Relaxed structures: Sb3Ti on amorphous HfO2

The learned potential PET-MAD made the oxide and the electrode by melting and quenching. DFT then relaxed the atoms toward forces of 0.1 eV/Å.

A periodic stack of oxide and electrode (Hf42O84Sb35Ti11), relaxed in r2SCAN:
172
Lattice="10.5 0 0 0 10.5 0 0 0 27.5244" pbc="T T T"
Hf 3.382 5.411 0.049
O 8.332 2.824 0.092
Hf 4.888 10.381 0.287
O 6.38 8.95 0.782
O 0.693 1.955 0.908
Hf 6.364 6.8 0.911
O 10.133 7.494 1.125
O 5.022 5.402 1.433
O 8.443 0.536 1.514
O 0.038 4.428 1.543
O 2.859 4.061 1.568
O 2.649 6.631 1.622
O 1.264 9.732 1.648
O 3.974 9.263 1.72
Hf 9.691 9.395 1.923
O 5.43 0.891 2.045
O 7.955 6.19 2.18
Hf 1.39 3.056 2.493
Hf 9.906 6.008 2.537
O 5.882 7.407 2.831
Hf 2.514 8.417 2.752
Hf 6.168 9.419 2.884
Hf 3.778 5.289 3.01
O 8.184 8.623 2.994
Hf 8.499 1.689 3.287
O 2.367 1.493 3.376
O 0.605 7.413 3.506
O 9.921 0.056 3.587
Hf 4.356 1.508 3.626
O 10.275 2.755 3.693
O 4.656 3.555 3.692
O 1.971 4.52 3.969
O 7.222 0.38 4.066
O 7.403 3.167 4.076
O 3.53 7.055 4.073
Hf 7.453 6.903 4.189
O 4.604 10.056 4.173
O 9.045 5.436 4.334
O 1.843 9.412 4.53
Hf 0.826 0.809 4.949
O 5.859 5.835 5.044
O 6.612 8.66 4.99
O 9.086 7.878 5.354
Hf 8.498 9.882 5.418
O 9.216 1.538 5.46
Hf 5.794 3.722 5.475
Hf 9.028 3.685 5.518
Hf 0.644 7.996 5.462
O 5.119 1.711 5.563
O 1.813 2.239 5.932
Hf 1.924 4.213 5.937
Hf 4.054 6.757 5.987
Hf 5.483 10.067 6.031
O 2.017 6.595 6.193
O 0.007 9.875 6.18
O 3.948 4.628 6.297
O 0.073 4.376 6.535
O 7.412 3.903 6.592
O 4.394 8.562 6.692
O 7.265 10.292 6.875
Sb 10.072 7.932 8.517
Sb 7.241 7.155 8.557
Sb 4.205 6.565 9.495
Sb 2.884 9.382 9.604
Sb 8.49 10.156 9.566
Sb 5.096 0.587 9.7
Sb 6.433 4.437 9.796
Sb 9.148 3.325 10.436
Sb 0.574 6.212 10.535
Ti 5.904 8.576 10.582
Ti 8.375 6.075 10.997
Ti 0.424 9.144 11.029
Ti 2.67 7.519 11.708
Sb 0.862 1.303 11.903
Sb 8.287 8.737 12.03
Ti 5.092 5.614 12.092
Ti 3.51 0.128 12.167
Sb 4.856 2.778 12.208
Sb 7.795 1.776 12.568
Sb 2.311 4.864 12.661
Ti 10.365 7.101 13.142
Sb 4.922 8.259 13.099
Ti 10.119 3.498 13.288
Sb 7.725 5.63 13.534
Sb 1.581 9.177 13.707
Ti 9.424 10.441 14.029
Ti 2.962 6.742 14.747
Sb 4.007 1.014 14.941
Sb 4.632 4.518 14.896
Sb 0.902 1.699 15.135
Sb 6.815 9.898 15.102
Sb 8.16 2.931 15.2
Sb 0.515 5.327 15.222
Ti 6.029 6.992 15.391
Sb 8.839 7.768 15.501
Sb 3.623 8.928 16.375
Sb 8.825 0.473 16.864
Sb 6.47 5.598 17.677
Sb 2.801 5.816 17.681
Sb 3.569 3.089 17.94
Sb 10.362 5.382 18.013
Sb 0.778 2.252 18.176
Sb 5.976 8.414 18.181
Sb 9.805 8.399 18.347
Sb 1.753 9.749 18.477
Sb 3.799 7.655 19.927
O 5.275 1.32 20.368
Hf 3.965 2.679 20.82
O 8.011 10.212 20.754
O 10.244 4.903 21.097
O 5.297 8.768 21.212
O 2.609 4.244 21.311
O 4.551 6.369 21.353
O 7.272 6.364 21.394
Hf 6.212 0.026 21.49
Hf 0.817 3.298 21.491
O 2.46 1.655 21.578
Hf 9.692 10.254 21.725
O 10.034 1.742 21.89
O 1.164 9.636 22.005
O 5.046 3.757 22.209
Hf 8.897 5.766 22.256
O 9.51 8.137 22.388
Hf 6.018 7.396 22.537
Hf 3.622 5.294 22.786
O 6.949 1.345 22.893
O 8.362 3.873 22.923
Hf 2.705 0.175 23.049
O 4.651 0.251 23.069
O 1.873 6.161 23.179
Hf 0.934 7.932 23.172
Hf 6.527 3.2 23.411
O 6.769 9.211 23.354
O 0.684 3.38 23.465
O 9.32 0.061 23.651
O 7.605 6.794 23.931
O 2.691 8.77 23.855
Hf 9.525 2.158 24.027
O 10.043 6.073 23.984
O 4.611 6.798 23.959
O 3.082 4.157 24.388
Hf 8.563 8.646 24.404
O 2.27 1.179 24.647
Hf 6.126 0.364 24.695
Hf 1.086 4.934 24.826
O 0.139 8.534 24.845
O 5.188 2.271 24.851
O 6.719 4.461 24.957
O 7.723 2.026 25.118
O 9.605 3.862 25.314
Hf 8.406 5.658 25.508
Hf 3.643 7.966 25.514
Hf 3.315 2.581 25.689
O 7.679 9.933 25.672
O 4.801 9.64 25.799
O 2.188 6.45 26.021
O 10.229 1.499 26.068
O 8.739 7.546 26.152
O 1.738 3.726 26.482
Hf 6.511 3.345 26.609
O 10.36 5.622 26.616
Hf 0.282 7.653 26.749
O 2.061 8.94 26.664
O 4.545 3.796 26.901
Hf 8.439 0.786 26.987
O 6.277 1.183 26.965
O 4.684 6.926 26.953
O 3.223 1.07 27.247
O 7.261 5.312 27.192
Hf 10.265 3.454 27.258
Hf 1.331 0.232 27.356
O 9.936 9.751 27.353

A periodic stack of oxide and electrode (Hf42O84Sb35Ti11), relaxed in r2SCAN:
172
Lattice="10.5 0 0 0 10.5 0 0 0 27.2131" pbc="T T T"
O 4.682 1.062 0.204
O 6.6 8.874 0.199
O 9.198 8.125 0.331
Hf 7.607 0.124 0.368
O 7.215 2.079 0.752
O 1.016 5.728 0.917
Hf 2.501 7.42 0.941
O 3.764 9.116 1.153
O 4.676 3.334 1.353
O 9.255 0.038 1.564
O 2.501 1.322 1.606
O 9.722 3.189 1.713
Hf 0.448 1.423 1.871
O 4.218 6.62 1.866
O 6.999 7.067 1.877
Hf 5.475 8.454 1.934
O 1.28 8.246 2.222
Hf 9.861 8.503 2.248
O 6.346 10.33 2.176
Hf 4.435 1.417 2.277
O 6.731 4.504 2.341
Hf 0.236 4.818 2.633
O 9.445 6.447 2.616
Hf 7.809 2.884 2.673
Hf 4.48 4.777 2.702
O 2.42 4.844 3.013
O 0.687 0.23 3.447
O 6.23 1.845 3.537
Hf 7.51 6.027 3.525
O 0.718 2.866 3.612
O 3.726 0.196 3.801
O 3.863 2.883 3.778
O 8.659 9.006 3.8
O 8.665 4.362 4.027
O 5.848 8.577 4.011
O 8.685 1.441 4.059
Hf 7.162 10.484 4.141
O 5.541 5.471 4.331
O 0.566 8.103 4.627
O 0.583 5.223 4.699
Hf 2.273 3.689 4.769
Hf 1.937 9.772 4.758
O 3.011 7.969 5.008
Hf 10.415 1.569 5.158
O 8.282 6.766 5.249
Hf 4.153 1.388 5.508
O 2.058 1.761 5.498
Hf 1.553 6.63 5.696
Hf 9.409 8.415 5.712
Hf 4.768 8.66 5.736
O 5.821 0.174 5.755
O 2.954 5.231 5.933
Hf 9.128 4.939 6.048
O 0.268 10.213 5.966
O 8.065 9.869 6.058
O 10.061 3.179 6.25
O 4.486 3.17 6.257
Hf 5.308 5.04 6.325
O 3.333 10.126 6.288
O 7.245 4.641 6.554
O 5.161 7.022 6.673
O 10.35 6.704 6.779
Ti 7.018 10.421 7.496
Sb 8.778 1.449 9.046
Sb 5.251 9.071 9.012
Sb 5.853 1.871 9.081
Sb 4.58 4.594 9.29
Sb 8.369 8.982 9.681
Sb 8.78 4.911 9.924
Sb 1.739 4.165 10.066
Sb 2.63 7.098 10.138
Sb 2.785 0.14 10.536
Sb 6.423 6.527 10.586
Ti 7.221 0.712 11.241
Ti 0.201 6.411 11.372
Sb 0.611 9.13 11.8
Ti 4.01 5.053 12.006
Sb 5.142 9.454 11.995
Sb 8.898 2.938 12.199
Sb 2.535 2.506 12.43
Sb 5.651 2.686 12.817
Ti 7.04 5.072 12.843
Ti 3.019 7.935 12.873
Sb 8.877 10.285 13.371
Sb 1.578 5.471 13.484
Sb 8.852 7.048 13.628
Sb 4.935 6.285 14.38
Sb 3.812 10.313 14.501
Sb 0.431 0.85 15.202
Sb 8.543 4.502 15.213
Sb 1.514 8.33 15.171
Sb 6.591 9.563 15.522
Ti 5.992 3.752 15.669
Ti 9.27 8.824 15.838
Sb 0.926 4.105 15.91
Ti 7.089 6.785 16.008
Sb 3.533 2.6 16.162
Ti 4.157 8.254 16.325
Sb 6.971 1.658 17.015
Sb 2.529 6.319 17.611
Sb 9.644 0.593 17.735
Sb 6.701 4.636 18.213
Sb 8.767 7.475 18.224
Sb 3.958 10.474 18.17
Ti 7.004 9.683 18.388
Sb 5.645 7.326 18.553
Sb 3.933 4 18.653
Sb 1.818 8.718 19.004
O 8.872 2.532 20.306
O 6.875 10.222 20.292
O 1.772 2.347 20.637
O 5.559 2.431 20.941
Hf 8.325 4.588 20.878
Hf 3.593 1.748 20.958
Hf 7.374 1.528 21.208
O 4.536 7.919 21.224
O 0.383 0.114 21.361
O 4.93 5.15 21.356
O 2.078 5.735 21.445
O 7.614 6.305 21.452
Hf 0.077 2.108 21.585
O 10.168 4.385 21.555
Hf 5.517 9.504 21.724
O 3.846 10.491 21.71
O 9.911 7.463 22.046
Hf 3.699 6.487 22.222
O 7.432 3.535 22.303
O 8.865 1.255 22.627
Hf 5.404 3.835 22.626
Hf 0.541 5.864 22.624
Hf 0.323 9.195 22.639
O 6.404 0.65 22.821
O 3.728 2.565 22.805
O 1.89 7.847 22.993
Hf 8.069 7.243 23.135
O 6.357 8.514 23.334
O 0.906 2.291 23.474
O 3.845 4.85 23.673
O 9.041 9.089 23.676
O 9.061 5.58 23.778
O 6.341 5.375 24.014
O 1.374 4.987 24.23
O 4.195 7.313 24.216
Hf 7.692 1.138 24.317
Hf 2.563 3.251 24.355
O 0.816 9.856 24.558
O 6.45 2.726 24.83
Hf 7.933 4.362 24.939
O 9.02 2.66 24.953
Hf 2.404 8.105 24.97
O 0.387 7.213 25.159
Hf 5.722 8.759 25.304
O 2.481 1.457 25.421
Hf 0.294 1.57 25.374
Hf 4.72 5.588 25.379
O 7.876 7.699 25.354
O 3.853 9.499 25.524
O 6.565 0.088 25.64
Hf 9.743 8.795 25.624
O 9.034 0.278 25.897
O 3.984 3.731 25.906
O 0.902 3.393 26.079
Hf 0.587 5.356 26.166
O 2.754 6.431 26.247
O 9.023 5.357 26.466
O 5.557 7.062 26.456
O 6.504 4.747 26.551
Hf 5.546 2.795 26.772
O 1.706 8.818 26.819
Hf 2.787 0.195 26.975
Hf 7.529 6.731 27.123
O 0.749 0.762 27.193

A periodic stack of oxide and electrode (Hf42O84Sb35Ti11), relaxed in r2SCAN:
172
Lattice="10.5 0 0 0 10.5 0 0 0 27.4993" pbc="T T T"
O 0.902 0.602 0.107
Hf 0.815 4.466 0.146
Hf 2.628 10.012 0.209
O 5.878 0.853 0.29
Hf 6.242 9.403 0.772
O 9.603 5.962 0.95
O 7.872 2.33 1.1
O 2.416 3.553 1.179
O 1.7 6.044 1.226
Hf 9.785 1.075 1.267
O 10.16 3.292 1.254
O 6.979 5.275 1.35
O 7.31 7.735 1.414
O 4.272 6.139 1.504
O 4.808 2.871 1.618
O 3.485 0.467 1.807
Hf 0.342 7.672 1.841
O 2.386 8.694 1.809
O 9.935 9.551 1.944
Hf 8.543 4.23 2.047
Hf 6.257 1.696 2.301
O 5.114 8.65 2.3
O 7.107 10.371 2.373
O 1.054 1.407 2.479
Hf 2.978 2.284 2.685
Hf 5.931 6.742 2.658
Hf 2.802 5.657 3.054
Hf 3.677 9.556 3.337
O 9.218 1.11 3.378
O 7.343 3.003 3.413
O 1.41 7.111 3.494
O 9.54 7.693 3.529
Hf 8.459 9.512 3.641
O 3.748 3.961 3.733
O 9.349 4.954 3.686
O 4.796 1.023 3.794
O 4.147 6.912 3.961
O 7.132 7.958 4.097
O 6.551 5.446 4.172
Hf 0.615 0.877 4.336
O 1.92 9.733 4.376
O 2.253 2.03 4.582
O 1.573 4.757 4.591
Hf 8.331 6.433 4.745
Hf 8.213 2.183 5.01
O 7.33 0.352 5.086
Hf 0.764 8.106 5.144
O 9.964 9.746 5.093
O 4.6 9.31 5.309
O 10.19 2.428 5.418
Hf 3.064 3.569 5.709
Hf 5.345 0.741 5.772
Hf 10.496 4.467 5.767
O 10.091 6.534 5.768
O 8.361 4.339 5.869
O 6.448 2.553 5.986
Hf 4.321 7.349 5.957
Hf 6.311 4.561 6.053
O 2.443 7.482 6.093
O 4.368 5.16 6.196
O 4.024 2.026 6.45
O 6.767 6.575 6.546
O 1.531 3.842 7.065
Ti 7.052 6.763 8.413
Sb 0.54 8.427 8.384
Sb 9.642 5.818 8.506
Sb 8.254 9.216 8.584
Ti 1.249 3.585 8.941
Sb 4.38 8.173 8.87
Sb 9.441 2.13 9.014
Sb 5.44 0.33 9.068
Sb 6.782 4.005 9.134
Sb 1.734 0.906 9.777
Sb 3.935 4.28 9.845
Ti 1.918 8.71 10.626
Ti 6.59 8.882 10.749
Ti 9.522 7.49 10.822
Ti 9.203 4.569 10.91
Sb 1.456 5.844 10.942
Ti 9.668 10.44 10.977
Ti 4.114 6.779 11.241
Sb 4.225 1.897 11.389
Sb 6.957 6.132 11.391
Sb 7.217 0.68 12.131
Sb 3.905 9.203 12.582
Ti 1.898 0.987 12.657
Sb 10.082 2.446 12.664
Sb 0.539 9.025 13.027
Sb 8.132 8.611 13.227
Sb 10.184 5.768 13.259
Ti 2.37 6.86 13.472
Sb 4.788 5.343 13.768
Sb 3.081 2.962 14.444
Sb 8.059 2.702 14.797
Sb 1.952 0.217 15.519
Sb 4.534 7.678 15.514
Sb 4.79 0.963 15.674
Sb 1.645 7.382 16.125
Sb 8.53 0.398 16.411
Sb 8.785 4.867 16.58
Sb 2.474 4.591 16.917
Sb 0.479 0.97 17.871
Sb 5.917 6.911 17.948
Sb 0.213 3.764 18.328
Sb 4.449 1.648 18.402
Sb 7.114 3.918 18.687
Sb 3.285 7.442 18.767
Sb 7.301 1.062 18.851
Ti 4.483 4.563 18.869
O 4.217 4.381 20.716
O 0.953 6.665 20.936
O 3.925 7.942 21.016
O 0.856 10.09 21.15
O 6.455 6.286 21.321
O 1.412 2.965 21.353
O 9.304 4.593 21.428
O 6.346 2.632 21.567
Hf 0.734 4.81 21.669
O 8.988 8.322 21.78
Hf 7.423 4.505 21.854
Hf 4.362 6.16 21.874
Hf 0.484 8.285 21.894
Hf 0.599 1.286 22.058
O 6.237 9.839 22.087
O 3.576 0.92 22.281
Hf 4.439 2.876 22.301
Hf 7.176 7.986 22.32
O 9.168 1.245 22.426
Hf 4.166 9.432 22.365
O 2.673 5.482 22.822
Hf 7.229 1.314 22.967
O 5.391 4.653 23.145
O 2.225 8.847 23.148
O 5.049 7.542 23.232
O 7.882 5.873 23.522
O 7.684 3.26 23.651
O 0.358 4.632 23.683
O 5.362 1.834 23.837
O 0.114 7.462 23.795
O 1.402 1.324 23.878
O 3.268 3.154 24.065
O 7.225 8.465 24.234
O 4.546 9.816 24.388
Hf 3.497 1.098 24.539
Hf 2.185 4.736 24.687
Hf 9.604 5.924 24.713
Hf 6.633 4.57 24.826
O 7.53 0.616 24.908
Hf 1.466 8.436 25.002
O 10.306 9.866 25.132
Hf 5.245 8.067 25.201
O 3.218 7.251 25.346
Hf 8.434 9.353 25.603
O 2.286 10.22 25.632
Hf 0.558 1.269 25.736
O 5.976 6.186 25.938
O 1.245 3.237 26.039
O 8.342 4.91 26.03
O 0.817 5.79 25.97
O 9.103 7.445 26.085
O 5.999 3.269 26.304
O 3.536 1.613 26.543
O 9.382 1.908 26.537
O 3.285 4.964 26.555
O 6.762 8.443 26.587
Hf 7.375 1.689 26.654
O 1.493 8.233 27.141
O 4.311 8.713 27.207
Hf 4.16 3.287 27.304
Hf 7.698 6.53 27.28
Hf 3.128 6.906 27.436
O 8.237 10.332 27.416

A periodic stack of oxide and electrode (Hf42O84Sb35Ti11), relaxed in r2SCAN:
172
Lattice="10.5 0 0 0 10.5 0 0 0 27.0103" pbc="T T T"
O 9.905 0.169 0.088
O 9.323 8.185 0.11
Hf 5.835 4.383 0.214
O 5.135 0.458 0.255
Hf 3.546 7.103 0.363
Hf 3.5 1.96 0.49
Hf 7.617 7.09 0.684
O 1.565 1.31 0.804
O 7.537 10.194 1.027
O 9.376 5.891 1.113
O 9.291 2.765 1.177
O 3.337 9.002 1.26
O 1.738 6.503 1.36
O 4.241 5.518 1.545
O 5.666 7.679 1.488
Hf 7.405 1.764 1.64
O 5.499 2.844 1.669
O 6.997 5.322 1.831
Hf 5.333 9.748 1.813
O 0.94 9.415 1.861
O 2.937 3.377 1.998
Hf 9.428 9.505 2.003
O 3.69 0.906 2.368
Hf 9.085 4.415 2.406
O 8.144 7.947 2.533
Hf 2.221 5.201 2.791
O 6.221 0.702 3.027
O 8.972 0.666 2.96
O 0.485 3.949 2.964
Hf 5.499 5.924 3.118
Hf 2.435 9.995 3.142
O 7.752 3.062 3.163
Hf 4.327 2.701 3.411
O 4.522 9.378 3.696
O 3.627 6.268 3.982
O 1.347 0.917 4.079
O 9.922 8.927 4.062
O 5.677 4.196 4.185
O 8.678 5.282 4.328
Hf 0.973 2.784 4.547
O 2.819 3.816 4.48
O 1.077 5.963 4.456
Hf 8.068 7.76 4.514
O 6.117 7.184 4.564
O 2.313 8.787 4.851
Hf 5.77 0.229 5.038
Hf 9.11 0.473 4.987
O 4.365 1.577 5.005
O 7.576 9.572 5.041
O 9.553 2.51 5.058
Hf 7.466 3.474 5.146
Hf 4.251 8.012 5.326
O 7.294 1.532 5.594
Hf 0.51 8.428 5.732
Hf 2.514 5.434 5.943
Hf 9.982 5.421 6.056
O 9.23 7.324 6.056
O 0.929 3.988 6.252
O 5.101 9.404 6.335
O 10.325 10.138 6.36
O 3.786 6.716 6.678
O 8.311 4.41 6.768
O 1.049 6.692 6.784
Sb 5.132 3.915 7.764
Sb 4.263 1.283 8.294
Ti 7.678 4.48 8.613
Sb 1.382 1.798 8.918
Sb 2.219 4.578 8.973
Sb 6.664 7.189 9.125
Sb 10.077 5.809 9.346
Sb 9.078 8.564 9.727
Sb 8.489 2.191 9.786
Sb 6.157 0.057 10.225
Ti 5.569 2.862 10.565
Sb 3.999 8.07 10.754
Sb 2.988 1.694 11.316
Sb 6.68 5.337 11.435
Sb 9.393 4.29 11.631
Sb 3.336 4.601 11.565
Ti 6.762 8.258 11.994
Sb 8.925 10.259 12.224
Ti 4.6 10.248 12.6
Sb 1.982 8.925 12.695
Sb 6.23 2.07 13.229
Sb 9.049 7.656 13.636
Sb 2.615 1.35 14.298
Ti 0.018 10.064 14.46
Sb 2.38 6.691 14.582
Sb 5.585 8.552 14.585
Ti 7.533 0.045 14.685
Sb 9.537 2.093 14.707
Sb 4.477 3.681 14.874
Ti 2.926 9.334 15.384
Sb 7.781 5.537 15.496
Ti 4.988 0.707 15.554
Ti 7.217 2.923 15.834
Sb 8.965 9.032 16.633
Sb 1.012 10.293 17.138
Sb 1.205 3.531 17.157
Sb 1.488 6.838 17.241
Sb 6.439 7.173 17.511
Sb 6.969 0.665 17.581
Ti 9.563 1.682 17.629
Sb 5.101 3.236 17.697
Sb 4.197 9.493 17.829
Sb 8.847 4.426 17.923
Sb 4.104 5.885 18.285
Ti 4.568 1.174 19.528
O 9.38 1.322 19.53
Sb 2.083 2.341 19.57
O 0.608 8.729 20.155
Hf 0.334 0.093 20.448
O 5.871 2.08 20.732
Hf 7.849 1.688 20.937
O 2.041 5.877 21.026
O 8.182 3.577 21.052
O 4.175 8.042 21.107
O 3.887 0.678 21.311
O 6.168 5.648 21.265
Hf 0.433 7.106 21.301
Hf 4.284 6.094 21.395
O 8.838 7.355 21.435
O 6.643 9.824 21.443
O 3.747 4.127 21.727
O 9.202 10.498 21.673
Hf 1.648 4.079 21.977
Hf 8.005 5.389 21.984
O 10.227 5.248 22.115
Hf 4.762 9.537 22.144
O 1.112 0.446 22.34
Hf 4.707 2.503 22.399
Hf 7.891 8.765 22.589
O 1.07 7.86 22.914
O 7.934 1.672 22.989
O 0.238 2.893 23.021
Hf 9.908 1.022 23.444
O 7.335 6.885 23.409
O 2.886 2.643 23.48
O 4.157 6.48 23.506
O 3.209 9.243 23.647
O 4.698 0.794 23.724
Hf 2.492 0.647 23.845
O 5.677 3.44 23.81
O 8.205 4.368 23.819
O 1.81 5.054 23.762
O 5.952 8.899 23.765
O 8.957 9.653 24.129
Hf 10.142 4.561 24.251
Hf 2.369 7.363 24.268
Hf 7.3 2.622 24.705
O 10.256 6.481 24.832
Hf 5.899 6.952 24.824
O 0.816 0.587 25.01
O 9.343 2.23 25.142
Hf 3.248 4.246 25.087
O 6.923 0.626 25.346
Hf 5.089 10.09 25.351
O 4.312 8.124 25.75
O 3.139 0.325 25.88
O 4.705 5.571 25.943
O 2.351 5.952 25.977
O 1.556 8.2 26.049
Hf 8.325 9.819 26.034
O 6.867 8.409 26.117
O 2.1 3.043 26.158
O 4.566 3.104 26.224
O 7.073 5.827 26.232
O 10.49 4.398 26.27
Hf 0.14 2.385 26.734
O 7.188 2.977 26.748
Hf 0.298 6.45 26.712
Hf 1.432 10.013 26.883

A periodic stack of oxide and electrode (Hf42O84Sb35Ti11), relaxed in r2SCAN:
172
Lattice="10.5 0 0 0 10.5 0 0 0 27.72" pbc="T T T"
Hf 6.204 3.946 0.002
Hf 1.337 1.326 0.262
O 8.006 5.188 0.532
Hf 0.001 8.516 0.56
Hf 7.934 1.162 0.735
O 9.868 1.984 0.738
O 5.986 2.085 0.952
O 1.358 9.97 1.123
O 9.112 9.854 1.27
O 0.028 4.62 1.365
O 1.558 7.539 1.536
O 6.973 7.263 1.636
O 4.073 9.393 1.749
O 6.693 10.149 1.709
O 5.803 4.635 1.913
O 2.53 5.23 1.868
O 9.634 7.298 1.992
O 1.444 2.155 2.164
O 8.019 2.984 2.167
Hf 7.594 5.403 2.602
Hf 10.037 3.045 2.657
Hf 0.864 5.957 2.698
Hf 8.14 8.651 2.671
Hf 2.358 8.979 2.771
Hf 5.752 2.854 2.946
O 4.171 1.326 2.975
Hf 5.372 10.204 3.231
O 9.48 4.982 3.567
O 1.619 0.038 3.788
Hf 2.478 2.133 3.819
O 1.21 3.882 4.019
O 6.534 1.339 4.058
O 7.804 6.787 4.088
O 1.449 7.51 4.105
O 9.483 1.853 4.164
O 4.149 3.452 4.194
O 6.753 9.101 4.193
O 9.345 9.305 4.202
O 6.972 4.103 4.291
O 3.999 8.946 4.253
Hf 10.496 0.285 5.044
Hf 8.802 5.615 5.439
Hf 7.717 2.298 5.481
O 1.404 1.821 5.57
O 5.134 6.076 5.714
Hf 4.697 4.186 5.946
O 0.319 5.69 5.917
Hf 4.563 7.917 5.906
Hf 7.903 9.026 5.882
Hf 0.971 7.639 6.049
Hf 0.953 3.746 6.106
O 9.12 3.699 6.103
O 8.461 0.461 6.158
O 9.073 7.437 6.376
O 0.499 9.493 6.432
O 6.109 2.903 6.512
O 2.812 4.126 6.544
O 2.795 7.665 6.736
O 6.135 8.727 6.757
Sb 0.246 2.748 8.943
Sb 6.569 1.686 9.162
Sb 10.214 10.408 9.186
Sb 8.214 3.978 9.358
Sb 2.546 9.963 9.382
Sb 4.427 3.48 9.663
Sb 3.214 1.406 11.344
Sb 1.982 5.821 11.363
Sb 3.453 8.27 11.588
Sb 9.805 7.111 11.687
Sb 6.649 0.576 11.813
Sb 0.713 2.914 11.848
Sb 9.613 0.467 11.925
Sb 8.353 4.573 12.227
Sb 5.313 4.74 12.161
Sb 7.236 8.295 13.428
Ti 1.453 7.033 13.809
Ti 9.959 9.029 13.847
Sb 2.144 9.833 13.827
Sb 5.874 2.403 13.95
Sb 2.381 3.002 14.442
Sb 3.903 6.518 14.648
Sb 0.108 4.85 15.058
Sb 9.018 0.825 15.204
Ti 8.176 3.532 15.232
Sb 7.336 6.09 15.51
Sb 5.454 9.466 15.713
Ti 3.723 1.075 15.791
Sb 0.062 7.822 16.218
Ti 8.052 8.786 16.173
Ti 2.863 8.591 16.339
Ti 0.609 2.386 16.447
Ti 2.631 4.859 16.554
Sb 5.134 3.805 16.681
Ti 5.054 6.861 17.081
Sb 8.804 3.019 17.923
Sb 1.904 0.255 17.991
Sb 9.358 0.161 18.09
Sb 5.428 0.941 18.23
Ti 7.007 5.143 18.345
Sb 2.194 6.983 18.501
Sb 0.889 4.123 18.745
Sb 7.247 7.854 18.707
Ti 3.179 2.574 18.78
Sb 4.662 8.863 19.193
Sb 4.251 5.092 19.265
O 7.21 4.827 20.093
O 3.04 2.149 20.634
O 0.321 6.483 21.214
Hf 1.984 0.567 21.605
O 7.688 1.669 21.627
O 2.187 8.952 21.59
O 0.028 10.411 21.566
O 5.551 3.095 21.743
O 9.559 3.748 21.704
Hf 7.611 3.813 21.727
O 8.828 8.469 21.684
O 4.041 0.196 21.933
Hf 0.298 8.278 21.924
Hf 0.645 4.755 21.952
O 5.343 7.345 21.972
O 6.624 9.791 21.954
Hf 3.622 3.216 22.231
Hf 8.631 0.038 22.419
Hf 5.82 1.112 22.422
O 2.732 4.971 22.396
Hf 4.078 8.704 22.42
O 1.53 2.492 22.586
Hf 7.142 7.799 22.672
O 7.462 5.756 22.777
O 1.893 0.209 23.668
O 4.375 2.046 23.756
O 7.611 3.507 23.803
O 9.572 1.172 23.896
O 0.619 5.52 23.914
O 0.336 8.206 23.93
O 8.217 9.151 23.989
O 6.962 0.848 24.057
O 3.014 7.686 24.055
O 5.14 9.114 24.184
O 4.71 5.563 24.285
Hf 2.633 5.426 24.419
Hf 0.864 1.911 24.478
Hf 6.72 5.169 24.617
O 6.711 7.305 24.791
O 2.567 3.453 24.932
Hf 1.799 9.237 25.088
Hf 8.135 2.151 25.162
Hf 6.838 9.69 25.32
Hf 10.103 6.804 25.398
O 9.985 3.035 25.494
Hf 4.657 7.404 25.485
O 6.02 3.312 25.679
O 8.511 5.522 25.747
Hf 4.27 2.337 25.791
O 1.054 0.534 26.038
O 5.378 0.619 26.117
O 3.114 6.191 26.277
O 3.412 8.992 26.35
O 0.817 8.173 26.431
O 7.981 0.441 26.534
O 0.531 5.606 26.682
O 5.874 5.802 26.664
O 8.941 7.936 26.822
O 5.915 8.562 26.914
O 7.962 2.935 27.105
O 1.331 3.237 27.309
Hf 9.755 4.068 27.261
O 3.297 1.196 27.4
O 4.121 3.771 27.363
Hf 7.33 6.964 27.413
Hf 4.488 10.074 27.591
Hf 2.442 4.851 27.691
